Relaxed surfaces of Ta4Se9 (Cmcm)

Miller indices refer to the conventional cell with roughly a = 3.5 Å, b = 19.0 Å, c = 17.7 Å. A slab's termination, or an adsorbate's site, needn't be the most stable one. Unless it was free, the lattice is the bulk crystal's, which may come from another functional.

A (010) slab (36 Se and 16 Ta atoms), relaxed in r2SCAN+rVV10:
52
Lattice="3.5009 0 0 0 17.948 0 0 0 37.0141" pbc="T T F"
Se 0 3.323 7.44
Se 0 5.651 7.44
Ta 1.75 4.487 9.064
Se 1.75 1.865 9.888
Se 1.75 7.109 9.888
Se 0 4.487 11.012
Ta 0 1.887 11.847
Ta 0 7.087 11.847
Se 0 9.561 11.849
Se 0 17.361 11.849
Se 1.75 2.658 13.528
Se 1.75 6.316 13.528
Ta 1.75 0.006 13.723
Ta 1.75 8.968 13.723
Se 1.75 11.633 13.901
Se 1.75 15.289 13.901
Se 0 0.581 15.596
Se 0 8.393 15.596
Ta 0 10.867 15.589
Ta 0 16.055 15.589
Se 0 13.461 16.422
Se 1.75 3.318 17.032
Se 1.75 5.656 17.032
Se 1.75 10.836 17.546
Se 1.75 16.086 17.546
Ta 1.75 13.461 18.375
Ta 0 4.487 18.639
Se 0 1.862 19.468
Se 0 7.112 19.468
Se 0 12.292 19.982
Se 0 14.63 19.982
Se 1.75 4.487 20.592
Ta 1.75 1.893 21.425
Ta 1.75 7.081 21.425
Se 1.75 9.555 21.418
Se 1.75 17.367 21.418
Se 0 2.659 23.113
Se 0 6.315 23.113
Ta 0 8.98 23.291
Ta 0 17.942 23.291
Se 0 11.632 23.486
Se 0 15.29 23.486
Se 1.75 0.587 25.165
Se 1.75 8.387 25.165
Ta 1.75 10.861 25.167
Ta 1.75 16.061 25.167
Se 1.75 13.461 26.003
Se 0 10.839 27.126
Se 0 16.083 27.126
Ta 0 13.461 27.95
Se 1.75 12.297 29.574
Se 1.75 14.625 29.574

A (001) slab (18 Se and 8 Ta atoms), relaxed in r2SCAN+rVV10 with the first 11 atoms held:
26
Lattice="3.5009 0 0 1.7505 9.5807 0 0 0 32.1877" pbc="T T F"
Se 3.501 7.706 12.521
Ta 0 0 13.106
Se 1.75 1.874 13.69
Se 1.75 5.748 14.963
Ta 3.501 7.706 14.995
Se 1.75 9.389 15.764
Se 3.501 3.314 16.424
Ta 1.75 4.922 17.593
Se 3.501 6.874 17.593
Se 3.501 3.314 18.762
Se 1.75 9.389 19.422
Se 1.75 5.821 7.463
Se 1.75 2.56 8.529
Ta 3.501 4.411 8.967
Se 1.75 6.261 9.755
Se 3.501 0.22 10.475
Ta 1.75 1.925 11.219
Se 3.501 3.891 11.481
Se 1.75 5.744 20.233
Ta 3.501 7.694 20.221
Se 1.75 1.861 21.509
Ta 1.75 9.485 22.022
Se 3.501 7.729 22.752
Ta 1.75 2.143 23.903
Se 3.501 3.909 24.297
Se 3.501 0.439 24.703

A (011) slab (36 Se and 16 Ta atoms), relaxed in r2SCAN+rVV10 with the first 18 atoms held:
52
Lattice="3.5009 0 0 0 26.2544 0 0 0 29.401" pbc="T T F"
Se 1.75 3.483 12.28
Se 1.75 18.909 12.69
Se 0 9.8 12.85
Se 0 15.811 13.134
Se 1.75 12.886 13.235
Se 0 21.684 13.288
Se 0 0.038 13.496
Se 1.75 7.18 14
Ta 1.75 1.792 14.086
Ta 0 8.631 15.315
Se 0 3.243 15.401
Se 1.75 10.385 15.905
Se 1.75 14.993 16.113
Se 0 23.791 16.166
Se 1.75 20.866 16.267
Se 1.75 0.623 16.551
Se 0 17.768 16.711
Se 0 6.94 17.121
Se 0 0.609 7.116
Ta 1.75 1.532 8.674
Se 0 3.304 9.299
Se 0 8.003 9.552
Se 1.75 16.824 9.597
Se 0 13.888 9.727
Se 0 19.973 9.799
Se 1.75 10.781 10.17
Se 1.75 26.243 10.543
Se 0 6.406 11.252
Ta 0 17.528 11.314
Ta 1.75 21.076 11.348
Ta 1.75 14.884 11.426
Se 0 23.108 11.417
Ta 0 1.74 11.521
Ta 1.75 8.378 11.513
Ta 0 12.189 11.524
Ta 0 2.045 17.888
Ta 1.75 8.683 17.88
Ta 1.75 24.488 17.877
Se 1.75 13.569 17.984
Ta 0 21.793 17.975
Se 1.75 4.017 18.149
Ta 0 15.601 18.053
Ta 1.75 19.149 18.087
Se 0 10.434 18.858
Se 0 25.896 19.231
Se 1.75 16.704 19.602
Se 1.75 22.789 19.674
Se 1.75 2.419 19.849
Se 0 19.853 19.804
Se 1.75 7.119 20.102
Ta 0 8.89 20.727
Se 1.75 9.813 22.285

A (130) slab (72 Se and 32 Ta atoms), relaxed in r2SCAN+rVV10:
104
Lattice="10.9255 0 0 0 17.948 0 0 0 27.0641" pbc="T T F"
Se 2.751 2.27 7.077
Se 2.751 6.704 7.077
Se 2.809 12.302 7.457
Se 2.809 14.62 7.457
Se 0.533 9.496 8.006
Se 0.533 17.427 8.006
Ta 3.065 4.487 8.209
Se 8.806 11.531 8.507
Se 8.806 15.391 8.507
Ta 0.76 1.79 8.614
Ta 0.76 7.184 8.614
Se 0.728 4.487 8.823
Se 9.281 2.359 8.943
Se 9.281 6.615 8.943
Se 5.942 13.461 8.984
Ta 9.271 9.174 9.396
Ta 9.271 17.748 9.396
Se 6.779 0.307 9.612
Se 6.779 8.667 9.612
Ta 3.405 13.461 9.658
Ta 6.791 11.151 9.859
Ta 6.791 15.771 9.859
Se 4.526 3.331 10.042
Se 4.526 5.643 10.042
Se 4.243 10.887 10.089
Se 4.243 16.035 10.089
Se 1.174 12.296 10.598
Se 1.174 14.626 10.598
Se 1.656 1.723 10.864
Se 1.656 7.251 10.864
Ta 2.271 4.487 10.96
Ta 9.944 1.837 11.492
Ta 9.944 7.137 11.492
Se 10.089 9.661 11.645
Se 10.089 17.261 11.645
Se 10.654 4.487 11.804
Se 7.633 2.648 12.019
Se 7.633 6.326 12.019
Se 7.403 11.698 12.143
Se 7.403 15.224 12.143
Ta 7.548 8.983 12.197
Se 4.264 13.461 12.192
Ta 7.548 17.939 12.197
Se 5.011 0.592 12.493
Se 5.011 8.382 12.493
Ta 5.006 10.865 12.709
Ta 5.006 16.057 12.709
Ta 1.721 13.461 12.916
Se 2.462 10.81 13.195
Se 2.462 16.112 13.195
Se 3.011 3.328 13.281
Se 3.011 5.646 13.281
Se 10.427 12.302 13.783
Se 10.427 14.62 13.783
Se 0.05 1.836 13.869
Se 0.05 7.138 13.869
Ta 0.791 4.487 14.148
Ta 8.431 1.891 14.355
Ta 8.431 7.083 14.355
Se 8.427 9.566 14.571
Se 8.427 17.356 14.571
Ta 5.89 0.009 14.867
Se 6.035 2.724 14.922
Se 9.174 4.487 14.873
Se 6.035 6.25 14.922
Ta 5.89 8.965 14.867
Se 5.804 11.622 15.045
Se 5.804 15.3 15.045
Se 2.784 13.461 15.26
Se 3.349 0.687 15.419
Se 3.349 8.287 15.419
Ta 3.493 10.811 15.572
Ta 3.493 16.111 15.572
Ta 0.241 13.461 16.104
Se 0.856 10.697 16.2
Se 0.856 16.225 16.2
Se 1.338 3.322 16.466
Se 1.338 5.652 16.466
Se 9.194 1.913 16.976
Se 9.194 7.061 16.976
Se 8.912 12.305 17.022
Se 8.912 14.617 17.022
Ta 6.646 2.177 17.205
Ta 6.646 6.797 17.205
Ta 10.032 4.487 17.406
Se 6.658 9.281 17.453
Se 6.658 17.641 17.453
Ta 4.167 0.2 17.668
Ta 4.167 8.774 17.668
Se 7.496 4.487 18.08
Se 4.157 11.333 18.121
Se 4.157 15.589 18.121
Se 1.784 13.461 18.241
Ta 1.752 10.764 18.45
Ta 1.752 16.158 18.45
Se 4.632 2.557 18.557
Se 4.632 6.417 18.557
Ta 10.372 13.461 18.855
Se 1.979 0.522 19.058
Se 1.979 8.453 19.058
Se 10.628 3.328 19.608
Se 10.628 5.646 19.608
Se 10.686 11.244 19.987
Se 10.686 15.678 19.987

A (115) slab (90 Se and 40 Ta atoms), relaxed in r2SCAN+rVV10 with the first 63 atoms held:
130
Lattice="9.7393 0 0 3.1461 24.8725 0 0 0 30.1912" pbc="T T F"
Se 4.875 1.705 12.07
Se 3.77 17.61 12.254
Se 1.372 2.992 12.418
Se 7.663 3.904 12.42
Se 11.898 20.808 12.448
Se 10.18 23.753 12.373
Se 4.081 4.935 12.502
Se 5.85 15.061 12.801
Se 10.01 6.336 12.881
Ta 8.21 22.215 12.865
Ta 3.954 13.225 13.026
Ta 9.739 19.427 13.043
Ta 2.639 0.756 13.06
Se 6.323 7.646 13.204
Ta 11.269 16.639 13.22
Se 3.889 23.793 13.284
Se 2.512 9.046 13.583
Se 7.581 18.046 13.637
Se 8.669 10.077 13.665
Se 5.221 10.99 13.667
Se 9.298 15.101 13.712
Se 5.969 21.244 13.831
Ta 5.693 3.477 13.977
Se 1.719 12.276 14.015
Ta 7.852 5.799 14.285
Ta 10.01 8.121 14.593
Se 7.391 24.194 14.555
Se 3.141 15.225 14.739
Se 0.743 0.608 14.903
Se 7.034 1.52 14.905
Se 11.268 18.423 14.933
Se 9.551 21.369 14.858
Se 3.452 2.551 14.987
Se 5.221 12.676 15.286
Ta 7.581 19.831 15.35
Se 9.381 3.951 15.366
Ta 3.325 10.841 15.511
Ta 9.11 17.043 15.528
Ta 5.156 23.245 15.545
Se 5.693 5.262 15.689
Ta 10.639 14.254 15.706
Se 3.26 21.409 15.77
Se 1.883 6.662 16.068
Se 6.952 15.662 16.122
Se 8.04 7.693 16.15
Se 4.592 8.605 16.152
Se 8.669 12.717 16.198
Se 5.34 18.86 16.317
Ta 5.064 1.092 16.462
Se 10.829 9.892 16.5
Ta 7.222 3.414 16.77
Se 6.762 21.809 17.04
Ta 9.381 5.736 17.079
Se 2.512 12.841 17.224
Se 8.922 18.984 17.343
Se 10.639 16.039 17.418
Se 3.26 23.096 17.388
Se 9.551 24.009 17.39
Se 2.823 0.167 17.472
Se 4.592 10.292 17.771
Ta 6.952 17.447 17.835
Se 8.752 1.567 17.851
Ta 2.696 8.457 17.996
Se 8.119 9.186 7.424
Se 11.008 11.209 7.848
Se 3.553 14.065 8.578
Se 9.467 23.145 8.759
Se 11.198 20.263 8.877
Se 4.253 1.193 8.969
Se 3.463 17.379 9.113
Ta 6.921 8.229 9.32
Se 5.139 4.336 9.434
Ta 9.222 10.214 9.522
Ta 1.926 12.604 9.675
Se 4.714 7.472 9.851
Se 8.271 6.261 9.961
Se 1.097 8.557 10.385
Ta 8.489 24.432 10.538
Se 1.439 1.441 10.663
Ta 3.462 3.076 10.684
Se 6.947 10.163 10.814
Ta 4.126 15.535 10.757
Ta 11.832 18.854 10.756
Ta 10.127 21.659 10.785
Se 9.431 12.394 10.908
Se 5.779 13.549 11.036
Se 3.304 11.214 11.11
Se 9.867 17.439 11.195
Se 8.087 20.329 11.153
Se 6.406 23.461 11.329
Ta 6.217 5.843 11.474
Se 2.105 14.519 11.62
Ta 8.591 8.326 11.726
Ta 10.664 10.401 12.177
Ta 4.6 20.89 18.026
Se 4.906 2.989 18.128
Ta 10.049 11.956 18.143
Ta 8.489 14.521 18.13
Se 2.618 19.059 18.426
Se 7.304 5.419 18.582
Se 6.237 13.228 18.565
Se 4.624 16.281 18.593
Se 1.169 4.309 18.819
Se 3.905 6.217 18.829
Se 8.047 10.334 18.771
Ta 7.468 23.736 18.799
Se 10.181 7.528 18.928
Ta 6.444 1.266 18.998
Ta 8.604 3.488 19.355
Se 6.359 19.48 19.581
Se 2.025 10.587 19.767
Se 8.322 16.599 19.854
Se 10.202 13.74 19.973
Se 5.611 22.558 19.973
Ta 6.364 15.127 20.142
Se 3.021 20.629 20.127
Ta 4.339 18.312 20.182
Se 3.857 8.012 20.333
Ta 8.063 12.516 20.272
Ta 9.668 9.612 20.536
Ta 1.977 6.15 20.65
Se 5.095 0.014 20.787
Se 7.259 2.625 21.137
Se 4.448 16.318 21.787
Se 1.865 4.037 21.95
Se 10.199 7.698 22.085
Se 6.953 13.864 22.151
Se 8.827 11.015 22.296
Se 4.378 18.524 22.667
Se 3.279 5.706 22.765

A (131) slab (72 Se and 32 Ta atoms), relaxed in r2SCAN+rVV10 with the first 37 atoms held:
104
Lattice="10.9255 0 0 1.6827 18.2087 0 0 0 26.98" pbc="T T F"
Se 6.758 7.645 11.505
Se 11.728 16.704 11.768
Se 4.654 4.808 11.875
Ta 6.758 10.083 11.922
Se 6.028 12.711 11.966
Se 9.075 14.569 11.953
Ta 10.045 0.934 12.185
Ta 2.403 3.528 12.429
Se 1.678 6.187 12.481
Se 4.199 9.952 12.502
Ta 9.243 17.174 12.491
Ta 3.474 12.611 12.554
Ta 6.758 15.205 12.798
Se 7.728 1.569 13.03
Se 10.775 3.427 13.017
Ta 10.045 6.055 13.061
Se 1.223 11.33 13.108
Se 6.758 17.643 13.215
Se 4.199 15.136 13.389
Se 10.045 8.494 13.478
Se 12.149 13.634 13.502
Se 7.728 5.175 13.647
Ta 7.56 7.81 14.004
Se 7.392 10.446 14.362
Se 2.971 1.986 14.507
Se 5.075 7.127 14.531
Se 10.921 0.485 14.62
Se 10.045 16.187 14.794
Se 2.971 4.291 14.901
Ta 5.075 9.565 14.948
Se 4.345 12.194 14.992
Se 7.392 14.052 14.979
Ta 8.362 0.416 15.211
Ta 0.72 3.01 15.455
Se 10.921 5.669 15.507
Se 2.517 9.434 15.528
Ta 7.56 16.656 15.517
Se 4.454 13.555 7.239
Se 11.427 6.84 7.463
Se 5.556 5.002 7.586
Se 10.363 11.194 7.667
Se 3.15 1.944 8.172
Se 2.229 17.552 8.302
Ta 10.498 8.875 8.372
Se 10.354 15.573 8.355
Se 8.126 8.296 8.518
Se 6.376 3.095 8.66
Se 7.713 13.291 8.773
Ta 8.334 10.82 9.218
Se 3.4 6.59 9.341
Ta 1.096 1.406 9.442
Ta 4.15 4.092 9.417
Se 5.827 10.542 9.404
Ta 5.127 13.178 9.399
Ta 10.95 17.68 9.678
Se 9.596 2.051 9.846
Ta 8.413 15.591 9.869
Se 1.55 3.99 9.959
Ta 0.947 6.588 9.997
Se 2.885 11.881 10.079
Se 8.459 18.113 10.119
Se 5.887 15.668 10.211
Se 2.899 14.171 10.486
Se 9.493 5.784 10.578
Se 0.85 9.042 10.556
Ta 9.184 8.475 10.931
Se 4.619 2.486 11.496
Se 9.122 11.091 11.512
Se 1.795 0.835 11.701
Ta 1.809 12.127 15.614
Se 9.063 2.952 15.764
Ta 5.117 14.754 15.769
Se 5.998 1.104 15.948
Se 5.017 17.254 16.072
Ta 8.334 5.514 16.174
Se 2.447 14.808 16.284
Se 10.592 10.789 16.376
Se 5.926 4.503 16.492
Se 8.351 7.968 16.563
Se 10.548 13.101 16.735
Ta 5.99 7.079 16.989
Se 1.283 1.395 17.564
Se 5.643 9.667 17.555
Se 3.334 6.65 17.696
Se 10.947 18.199 17.749
Ta 3.246 9.009 17.817
Se 2.957 11.728 17.887
Se 8.398 15.789 17.89
Ta 6.698 0.076 18.047
Ta 9.934 2.57 17.99
Se 1.363 3.658 18.008
Se 5.738 13.633 18.105
Ta 5.863 16.244 18.152
Ta 3.328 14.241 18.48
Ta 7.134 4.631 18.612
Se 9.541 5.155 18.575
Ta 11.316 11.641 18.827
Se 4.692 0.268 19.412
Se 7.63 2.26 19.4
Se 1.391 9.334 19.471
Se 6.279 6.632 19.588
Se 3.746 16.334 19.636
Se 9.304 11.418 19.899
Se 1.333 13.689 19.994

A (112) slab (72 Se and 32 Ta atoms), relaxed in r2SCAN+rVV10 with the first 43 atoms held:
104
Lattice="9.7393 0 0 1.2584 19.2243 0 0 0 29.8703" pbc="T T F"
Se 2.631 12.211 12.164
Se 6.133 10.891 12.343
Se 2.512 3.93 12.774
Ta 8.481 5.91 12.797
Se 4.711 7.891 12.819
Ta 9.11 15.523 12.797
Se 1.089 0.93 13.251
Ta 6.952 13.263 13.413
Se 5.85 18.834 13.43
Ta 3.898 10.4 13.623
Se 8.293 8.404 13.717
Se 9.298 17.992 13.781
Se 6.323 4.868 13.881
Ta 0.271 3.409 14.042
Se 3.141 17.01 14.105
Se 4.592 1.792 14.267
Se 6.952 15.572 14.299
Se 2.002 8.795 14.542
Se 10.639 14.239 14.51
Se 4.711 12.801 14.704
Ta 6.322 7.178 14.767
Se 10.01 5.719 14.928
Se 8.293 11.82 15.028
Se 8.04 2.183 15.092
Ta 2.696 0.187 15.186
Se 2.002 10.977 15.379
Ta 10.639 16.548 15.396
Se 5.504 9.657 15.558
Se 1.883 2.696 15.99
Ta 7.852 4.677 16.012
Se 4.081 6.657 16.035
Ta 8.481 14.289 16.012
Se 1.719 18.92 16.466
Ta 6.322 12.029 16.628
Se 5.221 17.6 16.645
Ta 3.268 9.166 16.838
Se 7.663 7.17 16.932
Se 8.669 16.758 16.997
Se 5.693 3.634 17.096
Ta 9.381 2.175 17.258
Se 2.512 15.776 17.321
Se 3.962 0.558 17.482
Se 6.323 14.338 17.515
Se 8.409 8.188 7.511
Se 1.549 17.625 7.912
Se 3.414 11.248 8.023
Se 9.135 14.855 8.393
Se 9.977 5.212 8.659
Se 6.86 12.243 8.907
Se 3.337 13.413 8.877
Ta 7.469 9.799 9.012
Se 5.239 9.015 9.578
Ta 2.087 19.162 9.67
Se 1.718 2.282 9.841
Ta 8.97 7.207 9.896
Ta 9.818 16.777 9.937
Se 5.045 0.846 10.065
Ta 4.548 11.66 10.269
Ta 7.707 14.355 10.339
Se 6.906 6.056 10.623
Se 8.412 0.082 10.785
Se 9.109 9.709 10.806
Se 5.078 3.008 10.913
Ta 0.766 4.509 10.975
Se 3.87 18.114 10.95
Se 7.519 16.755 11.071
Se 2.748 10.039 11.285
Se 1.614 15.409 11.309
Se 5.388 14.03 11.359
Ta 6.951 8.393 11.574
Se 0.974 6.895 11.755
Ta 3.363 1.407 11.909
Se 8.543 3.387 11.898
Se 9.026 13.003 11.881
Ta 1.519 17.754 12.23
Se 1.262 7.635 17.742
Se 9.991 13.012 17.833
Se 3.964 11.751 17.899
Ta 5.705 5.934 18.037
Se 9.559 4.566 18.073
Ta 3.318 18.179 18.432
Se 7.379 0.999 18.486
Se 5.202 8.495 18.515
Se 7.601 10.618 18.456
Se 1.321 9.788 18.611
Ta 9.985 15.347 18.671
Ta 7.517 3.564 18.992
Ta 7.728 13.137 19.06
Se 1.403 1.622 19.206
Se 10.607 17.813 19.359
Ta 3.053 8.04 19.527
Se 3.438 5.641 19.593
Ta 5.374 10.846 19.661
Se 4.756 16.461 19.896
Se 6.912 5.768 20.16
Ta 9.095 1.004 20.36
Se 8.209 15.25 20.384
Se 4.687 18.617 20.749
Se 1.846 14.819 20.873
Ta 2.528 17.148 21.003
Se 6.14 12.659 21.071
Se 3.736 9.795 21.269
Se 8.153 2.936 21.45
Se 1.487 19.024 22.415

A (021) slab (36 Se and 16 Ta atoms), relaxed in r2SCAN+rVV10 with the first 35 atoms held:
52
Lattice="3.5009 0 0 1.7505 20.3451 0 0 0 35.7995" pbc="T T F"
Se 1.75 20.085 11.966
Se 1.75 11.28 13.126
Se 3.501 14.933 13.084
Se 1.75 18.023 13.067
Se 1.75 2.175 13.425
Ta 3.501 19.811 13.934
Se 3.501 5.251 14.003
Ta 3.501 12.751 14.249
Se 1.75 8.053 14.849
Ta 3.501 3.069 15.168
Se 3.501 0.385 15.657
Ta 1.75 5.618 15.932
Se 3.501 17.88 15.902
Se 1.75 13.701 15.962
Se 3.501 10.851 16.206
Ta 3.501 8.167 16.696
Se 1.75 3.183 17.014
Ta 1.75 18.83 17.615
Se 3.501 5.985 17.86
Ta 1.75 11.771 17.929
Se 1.75 9.062 18.438
Se 3.501 20.301 18.737
Se 3.501 13.559 18.797
Se 1.75 16.648 18.78
Se 3.501 11.497 19.898
Ta 3.501 18.047 20.158
Se 1.75 4.252 20.418
Se 1.75 2.189 21.519
Se 1.75 19.445 21.536
Se 3.501 15.792 21.578
Se 3.501 6.687 21.877
Ta 3.501 3.978 22.386
Se 1.75 9.763 22.455
Ta 1.75 17.263 22.701
Se 3.501 12.565 23.301
Se 1.75 13.887 7.264
Ta 3.501 14.253 9.035
Se 1.75 15.724 10.206
Se 3.501 12.193 10.308
Ta 1.75 13.532 11.81
Ta 1.75 7.551 23.593
Se 1.75 4.614 24.175
Ta 3.501 10.103 24.377
Se 3.501 18.207 24.419
Se 1.75 15.358 24.659
Ta 1.75 12.662 25.147
Se 3.501 7.639 25.445
Se 1.75 10.469 26.302
Ta 3.501 16.273 26.379
Se 3.501 13.568 26.883
Se 1.75 18.064 27.268
Se 1.75 16.009 28.359
